Relaxed crystal structures

Dy2CuAl3 (R-3m), relaxed in r2SCAN:
{"group": "R-3m", "cell": {"a": 5.509, "c": 13.037}, "sites": [["Dy", "6c", 0, 0, 0.3766], ["Cu", "3a", 0, 0, 0], ["Al", "9d", 0.5, 0, 0.5]]}

La2CuSi3 (Fmmm), relaxed in r2SCAN:
{"group": "Fmmm", "cell": {"a": 8.163, "b": 8.934, "c": 14.116}, "sites": [["La", "8f", 0.25, 0.25, 0.25], ["La", "8h", 0, 0.2437, 0], ["Cu", "8i", 0, 0, 0.3339], ["Si", "8i", 0, 0, 0.1692], ["Si", "16n", 0.2451, 0, 0.4155]]}

Sc3CuGa2 (P-3m1), relaxed in r2SCAN:
{"group": "P-3m1", "cell": {"a": 4.679, "c": 11.483}, "sites": [["Sc", "2c", 0, 0, 0.2465], ["Sc", "2d", "1/3", "2/3", 0.0811], ["Sc", "2d", "1/3", "2/3", 0.5849], ["Cu", "2d", "1/3", "2/3", 0.8262], ["Ga", "1a", 0, 0, 0], ["Ga", "1b", 0, 0, 0.5], ["Ga", "2d", "1/3", "2/3", 0.3256]]}

Sc3CuGa2 (P-3m1), relaxed in r2SCAN:
{"group": "P-3m1", "cell": {"a": 4.678, "c": 5.753}, "sites": [["Sc", "1b", 0, 0, 0.5], ["Sc", "2d", "1/3", "2/3", 0.8332], ["Cu", "1a", 0, 0, 0], ["Ga", "2d", "1/3", "2/3", 0.3192]]}

Hf2CuGa3 (R-3m), relaxed in r2SCAN:
{"group": "R-3m", "cell": {"a": 5.194, "c": 12.318}, "sites": [["Hf", "6c", 0, 0, 0.3747], ["Cu", "3a", 0, 0, 0], ["Ga", "9d", 0.5, 0, 0.5]]}

Sr2CuSn3 (Cm), relaxed in r2SCAN:
{"group": "Cm", "cell": {"a": 11.869, "b": 4.669, "c": 7.813, "beta": 129.53}, "sites": [["Sr", "2a", 0, 0, 0], ["Sr", "2a", 0.121, 0, 0.6478], ["Cu", "2a", 0.3981, 0, 0.2369], ["Sn", "2a", 0.3781, 0, 0.5621], ["Sn", "2a", 0.6749, 0, 0.3965], ["Sn", "2a", 0.7629, 0, 0.1009]]}
